Relaxed point defects in CuGe64 (R-3m)

Each is one defect in a periodic cell, named by the atoms that it adds and removes. Nearby atoms may have rearranged, and its site needn't be the most stable one. Unless it was free, the lattice is the bulk crystal's, which may come from another functional.

One interstitial Ne atom (CuGe64Ne), relaxed in r2SCAN with the lattice free:
66
Lattice="-8.0827 4.667 6.5976 -8.0827 -4.667 -6.5976 0 -9.3357 6.5988" pbc="T T T"
Ne -8.082 -4.658 -5.344
Ge -10.128 -3.447 -3.669
Ge -6.037 -3.447 -3.669
Ge -8.082 -6.965 -3.598
Ge -8.082 -4.598 -2.754
Ge -8.082 -11.624 -0.41
Ge -10.099 -8.14 -0.387
Ge -6.066 -8.14 -0.387
Ge -12.121 -4.673 -0.399
Ge -4.044 -4.673 -0.399
Ge -14.041 -1.135 -0.372
Ge -10.096 -1.139 -0.39
Ge -6.069 -1.139 -0.39
Ge -2.124 -1.135 -0.372
Ge -8.082 -4.63 -0.316
Ge -8.082 -9.306 0.428
Ge -10.104 -5.816 0.445
Ge -6.061 -5.816 0.445
Ge -12.074 -2.359 0.44
Ge -4.091 -2.359 0.44
Ge -8.082 -2.289 0.452
Ge -8.082 -9.31 2.902
Ge -12.074 -9.245 2.895
Ge -4.091 -9.245 2.895
Ge -14.144 -5.795 2.906
Ge -10.093 -5.791 2.909
Ge -6.072 -5.791 2.909
Ge -2.021 -5.795 2.906
Ge -12.125 -2.308 2.912
Ge -8.082 -2.287 2.915
Ge -4.039 -2.308 2.912
Ge -10.114 1.185 2.897
Ge -6.051 1.185 2.897
Ge -10.101 -10.461 3.743
Ge -6.063 -10.461 3.743
Ge -8.082 -6.978 3.723
Ge -12.114 -6.93 3.732
Ge -4.051 -6.93 3.732
Ge -14.137 -3.477 3.746
Ge -10.099 -3.461 3.733
Ge -6.066 -3.461 3.733
Ge -2.028 -3.477 3.746
Ge -12.123 0.023 3.732
Ge -8.082 0.045 3.727
Ge -4.041 0.023 3.732
Cu -8.082 3.395 4.963
Ge -8.082 -7.001 6.193
Ge -12.067 -6.932 6.194
Ge -4.097 -6.932 6.194
Ge -10.104 -3.478 6.203
Ge -6.061 -3.478 6.203
Ge -8.082 -0.06 6.191
Ge -14.06 -8.074 7.011
Ge -10.095 -8.148 7.028
Ge -6.07 -8.148 7.028
Ge -2.105 -8.074 7.011
Ge -8.082 -4.667 6.985
Ge -12.122 -4.618 7.027
Ge -4.043 -4.618 7.027
Ge -10.114 -1.164 7.036
Ge -6.051 -1.164 7.036
Ge -8.082 2.205 7.094
Ge -8.082 -4.599 9.453
Ge -10.193 -5.807 10.279
Ge -5.972 -5.807 10.279
Ge -8.082 -2.281 10.323
